Relaxed surfaces of CoRuFeSi (F-43m)

Miller indices refer to the conventional cell with roughly a = 5.7 Å. A slab's termination, or an adsorbate's site, needn't be the most stable one. Unless it was free, the lattice is the bulk crystal's, which may come from another functional.

A (110) slab (6 Co, 6 Fe, 6 Ru and 6 Si atoms, net moment 29.6 μB), relaxed in r2SCAN+rVV10:
24
Lattice="4.0596 0 0 0 5.7411 0 0 0 24.5689" pbc="T T F"
Fe 0 5.678 7.129
Si 0 2.867 7.225
Ru 2.03 1.461 7.263
Co 2.03 4.261 7.318
Si 2.03 0.026 9.206
Co 0 1.432 9.242
Fe 2.03 2.873 9.25
Ru 0 4.334 9.259
Fe 0 0.01 11.27
Ru 2.03 1.435 11.282
Si 0 2.879 11.262
Co 2.03 4.32 11.277
Si 2.03 0.008 13.307
Co 0 1.45 13.292
Fe 2.03 2.881 13.298
Ru 0 4.306 13.287
Fe 0 0.002 15.319
Ru 2.03 1.464 15.31
Co 2.03 4.302 15.327
Si 0 2.896 15.363
Co 0 1.391 17.251
Ru 0 4.331 17.306
Si 2.03 5.737 17.344
Fe 2.03 2.808 17.44

A (331) slab (8 Co, 8 Fe, 8 Ru and 8 Si atoms, net moment 39.8 μB), relaxed in r2SCAN+rVV10 with the first 12 atoms held:
32
Lattice="4.0596 0 0 2.0298 8.8476 0 0 0 24.6275" pbc="T T F"
Fe 4.06 0.931 10.503
Co 4.06 8.382 10.832
Si 2.03 6.985 11.161
Ru 4.06 5.588 11.491
Fe 2.03 4.191 11.82
Co 4.06 2.794 12.149
Si 2.03 1.397 12.478
Ru 0 0 12.808
Fe 4.06 7.451 13.137
Co 2.03 6.054 13.466
Si 4.06 4.657 13.795
Ru 2.03 3.26 14.125
Si 2.029 5.893 7.425
Ru 4.059 4.575 7.663
Fe 2.029 3.084 7.802
Co 4.059 1.767 8.307
Si 2.029 0.426 8.537
Ru 2.03 7.902 8.865
Fe 4.059 6.542 9.08
Co 2.029 5.075 9.579
Si 4.059 3.714 9.857
Ru 2.03 2.333 10.186
Fe 4.059 1.875 14.439
Co 2.03 0.467 14.773
Si 2.029 7.929 15.093
Ru 4.06 6.524 15.491
Fe 2.03 5.059 15.852
Co 4.059 3.687 16.014
Si 2.03 2.362 16.427
Ru 4.06 0.981 16.679
Fe 4.06 8.451 17.066
Co 2.03 7.055 17.276

A (111) slab (4 Co, 4 Fe, 4 Ru and 4 Si atoms, net moment 19.4 μB), relaxed in r2SCAN+rVV10 with the first 6 atoms held:
16
Lattice="4.0596 0 0 -2.0298 3.5157 0 0 0 26.8498" pbc="T T F"
Ru 0 2.344 11.353
Fe 2.03 1.172 12.182
Co 0 0 13.011
Si 0 2.344 13.839
Ru 2.03 1.172 14.668
Fe 0 0 15.497
Si 2.03 1.172 7.432
Ru 0 0 8.142
Fe 0 2.344 8.772
Co 2.03 1.172 9.777
Si 0 0 10.533
Co 0 2.344 16.303
Si 2.03 1.172 17.139
Ru 0 0 17.977
Fe 0 2.344 18.781
Co 2.03 1.172 19.481

A (211) slab (9 Co, 9 Fe, 9 Ru and 9 Si atoms, net moment 45.2 μB), relaxed in r2SCAN+rVV10 with the first 12 atoms held:
36
Lattice="4.0596 0 0 0 9.9438 0 0 0 23.7952" pbc="T T F"
Ru 2.03 0.829 10.726
Fe 2.03 3.315 10.726
Co 2.03 5.801 10.726
Si 2.03 8.287 10.726
Fe 0 0 11.898
Co 0 2.486 11.898
Si 0 4.972 11.898
Ru 0 7.458 11.898
Si 2.03 1.657 13.069
Ru 2.03 4.143 13.069
Fe 2.03 6.629 13.069
Co 2.03 9.115 13.069
Fe 0 3.42 7.21
Ru 0 0.857 7.314
Co 0 5.93 7.406
Si 0 8.366 7.373
Fe 2.03 0.004 8.322
Si 2.03 4.958 8.29
Co 2.03 2.52 8.364
Ru 2.03 7.443 8.373
Si 0 1.643 9.544
Ru 0 4.145 9.548
Fe 0 6.648 9.601
Co 0 9.116 9.61
Ru 0 0.81 14.177
Fe 0 3.304 14.23
Si 0 8.279 14.237
Co 0 5.797 14.262
Co 2.03 2.475 15.381
Ru 2.03 7.455 15.423
Fe 2.03 0.046 15.547
Si 2.03 4.953 15.511
Co 0 9.117 16.431
Si 0 1.586 16.458
Ru 0 4.025 16.492
Fe 0 6.565 16.567
